Relaxed surfaces of TiCoB4 (Pbam)

Miller indices refer to the conventional cell with roughly a = 5.7 Å, b = 11.0 Å, c = 3.1 Å. A slab's termination, or an adsorbate's site, needn't be the most stable one. Unless it was free, the lattice is the bulk crystal's, which may come from another functional.

A (041) slab (80 B, 20 Co and 20 Ti atoms), relaxed in r2SCAN:
120
Lattice="5.6865 0 0 0 16.5123 0 0 0 23.9282" pbc="T T F"
B 4.417 0.277 7.406
B 4.113 8.533 7.406
B 2.796 0.317 7.456
B 5.057 4.456 7.479
B 0.047 8.573 7.456
B 3.473 12.713 7.479
B 2.112 4.638 7.709
Co 4.968 6.717 7.681
B 0.731 12.894 7.709
Co 3.562 14.973 7.681
Ti 3.562 2.687 7.879
B 3.622 5.12 7.898
Ti 4.968 10.943 7.879
B 4.908 13.376 7.898
B 0.695 5.289 8.042
B 2.148 13.545 8.042
B 5.586 1.207 8.12
B 2.944 9.463 8.12
B 1.643 1.238 8.205
Co 0.784 3.185 8.185
Ti 2.083 7.153 8.172
B 1.2 9.494 8.205
Co 2.059 11.441 8.185
Ti 0.76 15.409 8.172
B 4.013 6.205 9.355
B 0.131 6.26 9.437
B 2.712 14.516 9.437
B 4.517 14.461 9.355
B 5.033 2.177 9.479
B 3.497 10.434 9.479
B 2.085 2.318 9.622
B 0.758 10.575 9.622
Co 4.901 4.36 9.653
Co 3.629 12.616 9.653
Ti 3.54 0.307 9.84
Ti 4.99 8.563 9.84
Co 0.771 0.753 10.148
Co 2.073 9.01 10.148
B 3.583 2.773 10.183
Ti 2.051 4.789 10.192
B 4.947 11.029 10.183
Ti 0.793 13.045 10.192
B 0.657 2.903 10.306
B 2.971 7.081 10.333
B 2.186 11.16 10.306
B 5.559 15.337 10.333
B 1.182 7.136 10.406
B 1.661 15.392 10.406
B 4.012 3.92 11.459
B 0.113 3.978 11.517
B 2.731 12.234 11.517
B 4.518 12.176 11.459
B 3.502 8.138 11.562
B 5.028 16.394 11.562
B 2.093 0.024 11.689
Co 4.913 2.038 11.685
Ti 4.96 6.22 11.745
B 0.75 8.28 11.689
Co 3.617 10.294 11.685
Ti 3.57 14.476 11.745
B 3.593 0.471 12.239
Ti 2.117 2.531 12.183
Co 2.069 6.713 12.243
B 4.936 8.727 12.239
Ti 0.727 10.787 12.183
Co 0.774 14.969 12.243
B 0.659 0.613 12.367
B 2.956 4.773 12.412
B 2.185 8.869 12.367
B 5.574 13.029 12.412
B 1.168 4.831 12.47
B 1.675 13.087 12.47
B 4.025 1.615 13.522
B 4.504 9.871 13.522
B 0.128 1.67 13.596
B 3.5 5.847 13.623
B 2.715 9.926 13.596
B 5.029 14.103 13.623
Ti 4.894 3.961 13.736
B 0.74 5.978 13.745
Ti 3.636 12.218 13.736
B 2.104 14.234 13.745
Co 3.614 7.997 13.78
Co 4.916 16.253 13.78
Ti 2.147 0.187 14.088
Ti 0.696 8.443 14.088
Co 2.057 4.39 14.275
B 4.929 6.432 14.306
Co 0.786 12.646 14.275
B 3.601 14.688 14.306
B 2.189 6.573 14.45
B 0.654 14.829 14.45
B 2.974 2.491 14.491
B 5.556 10.747 14.491
B 1.17 2.545 14.573
B 1.673 10.802 14.573
Co 3.628 5.566 15.744
B 4.486 7.513 15.723
Co 4.902 13.822 15.744
B 4.043 15.769 15.723
Ti 4.927 1.597 15.756
B 2.742 7.544 15.808
Ti 3.603 9.854 15.756
B 0.101 15.8 15.808
B 3.538 3.461 15.886
B 4.992 11.718 15.886
B 0.779 3.63 16.031
Ti 0.719 6.064 16.049
B 2.064 11.887 16.031
Ti 2.125 14.32 16.049
Co 2.125 2.034 16.247
B 4.956 4.112 16.219
Co 0.718 10.29 16.247
B 3.574 12.369 16.219
B 2.214 4.294 16.449
B 0.63 12.55 16.449
B 1.27 0.218 16.522
B 2.89 0.178 16.473
B 5.64 8.434 16.473
B 1.573 8.474 16.522

A (211) slab (96 B, 24 Co and 24 Ti atoms), relaxed in r2SCAN:
144
Lattice="8.3738 0 0 2.2561 11.2194 0 0 0 26.0382" pbc="T T F"
B 7.667 5.625 7.388
B 0.359 0.024 7.538
B 4.239 1.485 7.531
B 3.566 5.428 7.5
B 7.389 7.216 7.464
B 6.721 11.103 7.451
Co 2.541 0.42 7.704
Co 5.704 6.128 7.675
B 3.197 8.47 7.701
B 8.462 3.007 7.792
Ti 1.493 6.705 7.863
B 3.869 7.018 7.87
Ti 6.758 1.175 7.95
B 0.781 1.555 8.024
B 3.62 9.989 7.969
B 4.656 4.34 8.051
B 8.802 4.599 8.056
Ti 2.534 3.269 8.247
B 8.168 8.438 8.226
Ti 5.704 8.94 8.179
Co 9.942 9.59 8.198
B 7.854 10.156 8.179
B 4.997 2.709 8.336
Co 6.765 3.958 8.278
B 1.939 1.209 9.447
B 5.062 6.933 9.385
B 4.476 10.676 9.422
B 1.342 5.082 9.454
B 5.427 5.242 9.451
B 8.728 10.844 9.529
Co 3.372 5.742 9.609
B 9.302 8.124 9.606
Co 0.215 0.089 9.7
B 6.151 2.577 9.725
Ti 7.53 6.34 9.824
Ti 4.395 0.805 9.906
B 1.617 6.698 10.15
Ti 8.53 2.869 10.242
Ti 3.372 8.563 10.221
Co 7.55 9.183 10.169
B 6.839 1.15 10.269
Co 4.4 3.564 10.293
B 6.438 4.201 10.336
B 9.646 9.626 10.31
B 2.283 4.012 10.373
B 5.801 8.052 10.387
B 5.512 9.798 10.384
B 2.655 2.342 10.46
B 8.054 0.83 11.546
B 3.187 4.885 11.542
B 2.817 6.546 11.47
B 2.232 10.311 11.533
B 7.423 4.689 11.57
Co 1.071 5.33 11.601
B 6.468 10.477 11.611
B 7.009 7.732 11.666
Co 8.571 10.91 11.716
Ti 2.058 0.348 11.782
B 3.865 2.189 11.781
Ti 5.261 5.961 11.758
Ti 6.272 2.503 12.211
B 7.715 6.315 12.206
Ti 9.472 8.136 12.189
B 4.572 0.773 12.313
Co 5.27 8.801 12.26
Co 2.134 3.173 12.36
B 8.395 3.618 12.445
B 4.164 3.81 12.411
B 7.37 9.235 12.364
B 0.395 1.955 12.541
B 3.532 7.666 12.468
B 3.245 9.413 12.471
B 8.934 6.158 13.497
B 5.797 0.447 13.57
B 5.164 4.303 13.628
B 0.934 4.495 13.593
B 8.339 9.919 13.567
Co 7.195 4.94 13.678
B 4.757 7.34 13.725
B 4.215 10.098 13.674
B 1.614 1.798 13.832
Ti 3.057 5.611 13.827
Co 6.315 10.532 13.778
Ti 10.486 11.197 13.85
Ti 4.068 2.153 14.28
B 5.464 5.924 14.257
Ti 7.271 7.765 14.256
Co 3.014 8.423 14.323
B 2.32 0.382 14.372
Co 8.258 2.784 14.437
B 5.117 8.856 14.427
B 6.142 3.228 14.496
B 1.906 3.425 14.468
B 9.649 7.283 14.492
B 9.353 9.022 14.505
B 6.512 1.567 14.569
B 6.674 5.771 15.579
B 3.528 0.061 15.651
B 2.891 3.913 15.703
B 7.046 4.101 15.666
Co 4.928 4.549 15.745
B 6.073 9.535 15.654
B 10.312 9.706 15.728
Ti 9.172 5.244 15.796
B 2.49 6.963 15.77
Ti 8.213 10.77 15.817
B 7.712 1.415 15.889
Co 4.035 10.15 15.869
Ti 4.934 7.308 16.133
Ti 1.798 1.773 16.214
B 3.178 5.536 16.314
Co 9.114 8.024 16.338
Co 5.957 2.372 16.429
B 2.283 11.209 16.432
B 2.857 8.488 16.509
B 3.902 2.871 16.587
B 7.987 3.031 16.584
B 7.39 6.904 16.591
B 7.109 8.657 16.616
B 4.266 1.18 16.653
B 4.332 5.404 17.702
Co 2.564 4.155 17.76
Ti 6.794 4.845 17.791
Co 10.017 9.743 17.841
B 3.417 10.895 17.813
B 3.731 9.177 17.86
Ti 5.881 10.393 17.859
B 8.901 3.514 17.983
B 4.673 3.774 17.987
B 8.548 6.558 18.014
Ti 2.57 6.939 18.088
B 7.965 9.343 18.069
B 5.46 1.096 18.168
Ti 7.836 1.409 18.175
B 9.241 5.106 18.247
Co 6.788 7.693 18.334
B 8.387 10.863 18.337
Co 3.624 1.985 18.364
B 5.762 2.685 18.538
B 5.09 6.628 18.507
B 8.97 8.089 18.5
B 1.94 0.897 18.574
B 4.864 8.229 18.588
B 1.662 2.488 18.651

A (121) slab (80 B, 20 Co and 20 Ti atoms), relaxed in r2SCAN with the first 45 atoms held:
120
Lattice="6.4639 0 0 2.9227 12.2784 0 0 0 26.7996" pbc="T T F"
B 3.816 9.271 11.198
Co 4.309 4.81 11.252
B 4.172 1.252 11.369
B 2.423 3.922 11.627
Co 8.272 8.579 11.595
B 3.688 2.815 11.845
Ti 1.687 1.504 11.943
B 6.767 7.197 11.957
B 3.132 11.855 12.053
B 5.74 0.954 12.167
B 5.08 9.776 12.207
Ti 7.111 11.247 12.205
Ti 4.355 7.356 12.529
B 6.386 8.826 12.527
B 2.804 5.37 12.566
B 1.871 6.748 12.68
Ti 6.857 4.82 12.79
B 4.7 11.406 12.777
B 4.856 3.51 12.889
B 6.12 2.403 13.107
Co 3.194 10.024 13.139
B 4.372 5.073 13.364
Co 4.234 1.514 13.481
B 7.651 9.332 13.536
B 2.355 8.08 13.625
Co 2.848 3.619 13.68
B 2.71 0.061 13.797
Co 6.811 7.388 14.022
B 0.962 2.731 14.054
B 2.227 1.624 14.272
Ti 0.226 0.313 14.37
B 5.306 6.006 14.384
B 8.134 10.664 14.481
B 3.619 8.586 14.634
Ti 5.65 10.056 14.632
B 7.201 12.042 14.595
B 1.343 4.179 14.994
Ti 2.894 6.165 14.956
B 4.925 7.636 14.954
B 6.873 5.557 15.108
Ti 5.395 3.63 15.218
B 3.238 10.215 15.204
B 3.394 2.319 15.316
B 4.659 1.212 15.534
Co 8.197 8.833 15.566
B 7.884 12.179 7.415
Ti 0.454 1.208 7.626
B 5.787 7.757 7.834
B 2.728 11.3 7.755
B 4.669 1.414 7.94
B 4.903 9.07 7.949
Ti 7.236 9.834 7.948
B 7.727 5.832 7.993
Ti 3.328 7.146 8.176
Co 3.185 0.107 8.331
B 2.508 4.853 8.299
B 7.384 7.45 8.252
B 4.122 11.701 8.537
B 5.281 10.495 8.649
Co 7.208 3.975 8.72
B 5.591 2.52 8.796
Co 5.855 6.042 8.821
Co 3.33 9.806 9.032
B 3.925 5.138 9.07
B 5.18 4.058 9.295
B 8.276 8.388 9.447
Ti 3.208 2.777 9.517
B 1.669 0.777 9.567
B 0.73 2.169 9.685
B 6.519 10.971 9.795
Ti 5.63 0.106 9.914
B 4.288 6.558 10.141
B 7.864 10 10.088
Ti 5.8 8.536 10.209
B 3.224 0.321 10.34
B 3.339 7.952 10.254
B 6.303 4.691 10.457
Ti 1.81 6.002 10.459
B 1.114 3.587 10.677
Co 4.625 11.203 10.713
B 5.847 6.267 10.914
Co 5.691 2.713 11.05
B 2.652 10.512 11.108
B 2.911 3.888 15.804
Co 2.774 0.332 15.907
B 6.186 8.132 15.974
Co 1.399 2.421 16.092
B 7.378 6.896 16.058
B 4.175 11.145 16.231
Co 5.305 6.191 16.45
B 5.984 1.548 16.456
B 0.807 0.458 16.689
Ti 8.229 11.423 16.709
B 3.84 4.813 16.831
B 6.695 9.48 16.89
B 5.747 10.87 17.005
Ti 4.122 8.805 17.07
B 2.132 7.381 17.151
Ti 1.272 4.946 17.31
B 6.345 2.953 17.474
B 3.472 6.488 17.527
Ti 3.958 2.242 17.604
B 5.457 4.353 17.641
B 8.222 9.007 17.735
B 1.912 1.11 17.921
Co 6.664 7.646 17.969
B 3.188 0.021 18.071
B 1.467 2.711 18.266
Co 4.209 11.421 18.293
Co 6.366 1.149 18.395
B 5.962 5.73 18.471
B 4.812 6.912 18.599
B 2.706 10.006 18.743
B 4.618 0.266 18.84
B 2.599 3.782 18.808
Co 3.953 5.024 18.756
Ti 6.751 10.284 18.979
B 5.247 8.432 19.127
B 8.785 11.568 19.144
B 4.382 9.759 19.209

A (111) slab (64 B, 16 Co and 16 Ti atoms), relaxed in r2SCAN with the first 37 atoms held:
96
Lattice="6.4639 0 0 1.4613 11.3503 0 0 0 25.6051" pbc="T T F"
B 6.12 3.803 10.802
B 3.619 10.17 10.972
Co 2.848 5.114 11.101
B 1.777 0.533 11.18
B 5.306 7.596 11.279
Co 4.234 3.015 11.358
B 4.925 9.31 11.488
B 0.962 4.327 11.657
Ti 2.894 7.874 11.804
Co 1.733 10.611 11.829
B 2.71 1.663 11.977
B 2.227 3.292 12.107
B 6.873 7.313 12.082
B 1.343 5.942 12.265
B 6.189 10.02 12.365
Ti 6.69 2.033 12.483
Ti 5.395 5.453 12.602
B 7.357 8.816 12.72
B 4.278 1.543 12.82
B 5.212 0.173 13.003
B 3.394 4.194 12.978
B 2.911 5.822 13.108
Co 5.349 8.225 13.256
Ti 4.189 10.962 13.281
B 4.659 3.159 13.428
B 2.158 9.526 13.598
Co 1.387 4.47 13.727
B 1.777 11.24 13.806
B 3.844 6.952 13.905
Co 2.773 2.371 13.984
B 3.463 8.666 14.114
B 5.965 3.682 14.283
Ti 1.433 7.23 14.43
Co 6.736 9.967 14.455
B 1.249 1.019 14.603
B 0.765 2.647 14.733
B 5.412 6.669 14.708
Ti 1.609 6.591 7.638
B 6.174 5.39 7.722
B 5.84 6.979 7.928
B 0.981 4.492 8.207
Co 1.799 9.519 8.195
Ti 5.517 0.828 8.32
B 5.004 10.847 8.392
B 6.748 8.236 8.487
B 3.257 1.076 8.6
Co 4.36 5.78 8.57
B 6.353 9.938 8.661
Co 5.703 3.708 8.808
B 2.431 4.916 8.876
B 4.141 2.332 9.203
Co 3.238 11.241 9.239
B 3.699 3.94 9.348
Ti 4.454 8.553 9.26
B 1.893 7.951 9.41
B 2.797 6.556 9.599
B 7.636 10.646 9.719
Ti 1.75 2.733 9.861
Ti 6.807 6.054 10.098
B 2.371 9.449 10.078
B 5.749 2.197 10.155
B 0.228 0.823 10.327
B 4.825 4.819 10.36
B 4.362 6.465 10.481
Co 6.832 8.871 10.6
Ti 4.197 0.246 10.788
B 6.341 5.287 14.892
Ti 5.284 1.428 15.022
B 4.734 9.378 14.976
Ti 3.811 4.806 15.209
B 2.831 0.938 15.433
B 5.918 8.173 15.365
B 5.244 10.901 15.577
B 1.903 3.541 15.724
B 1.409 5.165 15.834
Co 3.898 7.567 15.907
Ti 2.655 10.213 15.919
B 3.166 2.541 16.194
Co 6.339 3.793 16.332
B 7.127 8.851 16.395
B 6.784 10.583 16.544
Co 1.258 1.721 16.564
B 2.351 6.308 16.631
Ti 6.291 6.514 16.793
B 2.013 8.008 16.897
Co 5.195 9.399 16.94
B 4.545 3.004 17.101
B 6.251 0.435 17.297
B 4.91 4.64 17.334
B 3.953 5.931 17.317
B 5.838 2.024 17.357
Ti 3.848 0.769 17.46
B 1.465 0.264 17.778
B 3.409 8.732 17.785
B 3.085 7.16 17.908
B 3.82 10.297 17.995
